Relaxed structures from a DFT study of the aqueous equilibrium [Al(H2O)6]³⁺ + Br⁻ ⇌ [AlBr(H2O)5]²⁺ + H2O

They can include metastable forms and fragments. Learned potentials proposed many of the starting structures.

A dissolved species (1 Al, 1 Br, 10 H and 5 O atoms, charge +2, singlet), relaxed in B3LYP-D4 in a continuum of water:
17
pbc="F F F"
Al -0.253 0.129 -0.047
Br -2.551 0.906 -0.241
O 0.519 1.889 -0.222
O -0.719 -1.732 0.143
O -0.091 -0.087 -1.94
O -0.284 0.356 1.852
O 1.572 -0.472 0.087
H 0.395 2.555 0.475
H 0.501 2.35 -1.078
H -1.068 -2.239 -0.61
H -1.157 -2.06 0.947
H -0.856 -0.132 -2.538
H 0.633 -0.608 -2.329
H -1.114 0.439 2.352
H 0.373 -0.078 2.426
H 1.802 -1.354 0.426
H 2.3 0.137 0.297

A dissolved species (1 Al, 1 Br, 10 H and 5 O atoms, charge +2, singlet), relaxed in B3LYP-D4 in a continuum of water:
17
pbc="F F F"
Al -0.177 -0.007 -0.229
Br -1.787 -0.479 -1.993
O 0.22 -1.858 0.141
O 1.12 0.384 1.142
O -0.366 1.906 -0.358
O 1.259 0.071 -1.49
O -1.549 -0.017 1.107
H 2.188 0.034 -1.198
H -1.196 2.34 -0.095
H -2.404 -0.459 0.968
H 1.403 -0.294 1.78
H 0.713 -2.406 -0.494
H -0.013 2.39 -1.125
H 1.203 -0.341 -2.369
H 1.147 1.249 1.585
H -1.328 -0.081 2.053
H -0.435 -2.431 0.576

A dissolved species with 12 outer waters (1 Al, 1 Br, 34 H and 17 O atoms, charge +2, singlet), relaxed in B3LYP-D4 in a continuum of water:
53
pbc="F F F"
Al -0.39 0.683 -0.696
Br -2.15 0.638 -2.544
O -0.238 -1.2 -0.629
O 0.908 0.807 0.704
O -0.454 2.585 -0.715
O 1.017 0.758 -1.992
O -1.82 0.616 0.58
H 1.932 0.606 -1.611
H -1.151 3.03 -0.159
H -2.67 0.15 0.365
H 1.079 -0.025 1.226
H 0.566 -1.681 -0.964
H 0.409 3.075 -0.588
H 0.968 0.134 -2.766
H 0.743 1.519 1.387
H -1.586 0.377 1.525
H -1.011 -1.836 -0.554
O -4.083 -0.732 0.011
H -4.796 -0.76 0.669
H -4.492 -0.404 -0.807
O 3.417 0.025 -1.09
H 3.124 -0.913 -1.128
H 3.517 0.219 -0.146
O 0.276 2.468 2.684
H -0.312 1.769 3.042
H -0.326 3.155 2.357
O 1.179 -1.303 2.312
H 1.121 -2.19 1.926
H 1.972 -1.307 2.908
O -1.075 0.054 3.067
H -1.685 -0.371 3.689
H -0.314 -0.565 2.944
O -2.306 -2.807 -0.462
H -3.036 -2.179 -0.257
H -2.269 -3.412 0.294
O 2.001 -2.304 -1.594
H 1.826 -2.066 -2.536
H 2.167 -3.259 -1.575
O 3.329 -1.15 3.96
H 4.07 -1.731 3.724
H 3.116 -1.389 4.877
O 1.102 -1.165 -3.883
H 1.491 -1.034 -4.761
H 0.23 -1.617 -4.02
O -2.466 3.534 0.75
H -2.644 2.669 1.158
H -2.301 4.137 1.492
O -1.377 -2.278 -3.934
H -1.423 -3.011 -3.3
H -1.775 -1.516 -3.459
O 1.849 3.85 -0.347
H 2.48 3.229 0.052
H 2.263 4.117 -1.183
